Relaxed structures: P-3m1 Ni2In3(0001) on Fm-3m Au(111)

4 cells of Ni2In3(0001) on 9 of Au(111), with [1-210] along [10-1]; the film is strained by −0.4% and −0.4% in the plane and +0.4% along its normal. The learned potential PET-MAD placed the film on the substrate, for up to three pairs of terminations. DFT then relaxed up to 6 Å on each side of the interface, with the rest of the substrate held and the rest of the film rigid, and the same atoms of each slab alone.

The interface (45 Au, 36 In and 24 Ni atoms), relaxed in r2SCAN+rVV10:
105
Lattice="8.722 0 0 -4.361 7.5535 0 0 0 40.32" pbc="T T F"
Au 0.001 1.676 7.151
Au 2.909 1.676 7.151
Au 5.816 1.676 7.151
Au -1.452 4.194 7.151
Au 1.455 4.194 7.151
Au 4.362 4.194 7.151
Au -2.906 6.712 7.151
Au 0.001 6.712 7.151
Au 2.909 6.712 7.151
Au 1.454 2.514 9.579
Au 4.361 2.514 9.579
Au 7.269 2.514 9.579
Au 0 5.032 9.579
Au 2.907 5.032 9.579
Au 5.815 5.032 9.579
Au -1.454 7.55 9.579
Au 1.454 7.55 9.579
Au 4.361 7.55 9.579
Au 1.454 0.839 11.95
Au 4.361 0.839 11.95
Au 7.268 0.839 11.95
Au 0 3.357 11.95
Au 2.907 3.357 11.95
Au 5.815 3.357 11.95
Au -1.454 5.875 11.95
Au 1.454 5.875 11.95
Au 4.361 5.875 11.95
Au 1.464 4.193 14.181
Au 0.03 1.601 14.274
Au 2.913 1.598 14.261
Au 5.846 1.663 14.278
Au -1.492 4.239 14.301
Au 4.436 4.236 14.261
Au -0.053 6.731 14.301
Au 2.991 6.731 14.275
Au -2.876 6.699 14.994
Au 1.496 2.531 16.48
Au 0.082 4.994 16.513
Au 2.923 5.001 16.482
Au -1.369 2.507 16.638
Au 4.378 2.515 16.567
Au 1.512 7.494 16.641
Au 3.063 0.07 17.265
Au 8.649 0.053 17.295
Au 5.84 4.876 17.269
In 5.815 1.691 18.84
In 1.49 1.688 18.975
In 3.655 5.439 18.974
In -0.711 5.46 18.976
Ni 3.666 0.428 20.012
Ni 8.011 0.424 20.017
Ni 5.835 4.184 20.012
Ni 1.476 4.197 20.091
In -0.712 2.938 20.739
In 1.472 6.721 20.74
In 3.655 2.939 20.768
In -2.891 6.718 20.788
Ni 1.464 1.696 21.539
Ni 5.831 1.682 21.464
Ni -0.704 5.456 21.542
Ni 3.636 5.458 21.539
In 3.666 0.424 22.62
In 8.006 0.427 22.621
In 5.839 4.187 22.62
In 1.472 4.199 22.656
In 1.469 1.683 24.177
In 5.83 1.683 24.177
In -0.712 5.46 24.177
In 3.649 5.46 24.177
Ni 3.649 0.424 25.3
Ni 8.01 0.424 25.3
Ni 1.469 4.201 25.3
Ni 5.83 4.201 25.3
In -0.712 2.942 26.047
In 3.649 2.942 26.047
In -2.892 6.719 26.047
In 1.469 6.719 26.047
Ni 1.469 1.683 26.795
Ni 5.83 1.683 26.795
Ni -0.712 5.46 26.795
Ni 3.649 5.46 26.795
In 3.649 0.424 27.918
In 8.01 0.424 27.918
In 1.469 4.201 27.918
In 5.83 4.201 27.918
In 1.47 1.683 29.469
In 5.831 1.683 29.469
In -0.711 5.46 29.469
In 3.65 5.46 29.469
Ni 3.651 0.424 30.512
Ni 8.012 0.424 30.512
Ni 1.47 4.201 30.512
Ni 5.831 4.201 30.512
In -0.709 2.942 31.372
In 3.652 2.942 31.372
In -2.89 6.719 31.372
In 1.471 6.719 31.372
Ni 1.472 1.685 32.09
Ni 5.833 1.685 32.09
Ni -0.709 5.462 32.09
Ni 3.652 5.462 32.09
In 3.653 0.429 33.175
In 8.014 0.429 33.175
In 1.472 4.206 33.175
In 5.833 4.206 33.175

The strained slab of P-3m1 Ni2In3(0001) alone (36 In and 24 Ni atoms), relaxed in r2SCAN+rVV10:
60
Lattice="8.722 0 0 -4.361 7.5535 0 0 0 28" pbc="T T F"
In 1.47 1.687 6.865
In 5.831 1.687 6.865
In -0.71 5.464 6.865
In 3.651 5.464 6.865
Ni 3.653 0.427 7.92
Ni 8.014 0.427 7.92
Ni 1.472 4.204 7.92
Ni 5.833 4.204 7.92
In -0.71 2.946 8.663
In 3.651 2.946 8.663
In -2.89 6.723 8.663
In 1.471 6.723 8.663
Ni 1.466 1.69 9.516
Ni 5.827 1.69 9.516
Ni -0.715 5.467 9.516
Ni 3.647 5.467 9.516
In 3.652 0.428 10.552
In 8.014 0.428 10.552
In 1.472 4.204 10.552
In 5.833 4.204 10.552
In 1.47 1.688 12.129
In 5.831 1.688 12.129
In -0.71 5.465 12.129
In 3.651 5.465 12.129
Ni 3.651 0.429 13.252
Ni 8.012 0.429 13.252
Ni 1.47 4.206 13.252
Ni 5.831 4.206 13.252
In -0.71 2.947 13.999
In 3.651 2.947 13.999
In -2.891 6.724 13.999
In 1.47 6.724 13.999
Ni 1.47 1.688 14.747
Ni 5.831 1.688 14.747
Ni -0.71 5.465 14.747
Ni 3.651 5.465 14.747
In 3.651 0.429 15.87
In 8.012 0.429 15.87
In 1.47 4.206 15.87
In 5.831 4.206 15.87
In 1.471 1.688 17.421
In 5.832 1.688 17.421
In -0.709 5.465 17.421
In 3.652 5.465 17.421
Ni 3.652 0.429 18.464
Ni 8.013 0.429 18.464
Ni 1.472 4.206 18.464
Ni 5.833 4.206 18.464
In -0.708 2.947 19.324
In 3.653 2.947 19.324
In -2.888 6.724 19.324
In 1.473 6.724 19.324
Ni 1.473 1.69 20.042
Ni 5.834 1.69 20.042
Ni -0.707 5.467 20.042
Ni 3.654 5.467 20.042
In 3.654 0.434 21.127
In 8.015 0.434 21.127
In 1.474 4.211 21.127
In 5.835 4.211 21.127
